Relaxed crystal structures

Rb2Sn2O3 (Pmmn), relaxed in r2SCAN+rVV10:
{"group": "Pmmn", "origin": 2, "cell": {"a": 6.063, "b": 8.578, "c": 6.077}, "sites": [["Rb", "2a", 0.25, 0.25, 0.7533], ["Rb", "2b", 0.25, 0.75, 0.7595], ["Sn", "4e", 0.25, 0.0124, 0.2265], ["O", "4c", 0, 0, 0], ["O", "2a", 0.25, 0.25, 0.2626]]}

Rb2Sn2O3 (C2/c), relaxed in r2SCAN+rVV10:
{"group": "C2/c", "cell": {"a": 8.586, "b": 8.57, "c": 8.591, "beta": 89.76}, "sites": [["Rb", "8f", 0.2461, 0.0029, 0.246], ["Sn", "8f", 0.0124, 0.7613, 0.0127], ["O", "4a", 0, 0, 0], ["O", "4d", 0.25, 0.25, 0.5], ["O", "4e", 0, 0.7436, 0.25]]}

Cs2Sn2O3 (C2/c), relaxed in r2SCAN+rVV10:
{"group": "C2/c", "cell": {"a": 8.723, "b": 9.062, "c": 8.899, "beta": 88.23}, "sites": [["Cs", "8f", 0.2596, 0.005, 0.2437], ["Sn", "8f", 0.0153, 0.774, 0.0194], ["O", "4a", 0, 0, 0], ["O", "4d", 0.25, 0.25, 0.5], ["O", "4e", 0, 0.7658, 0.25]]}
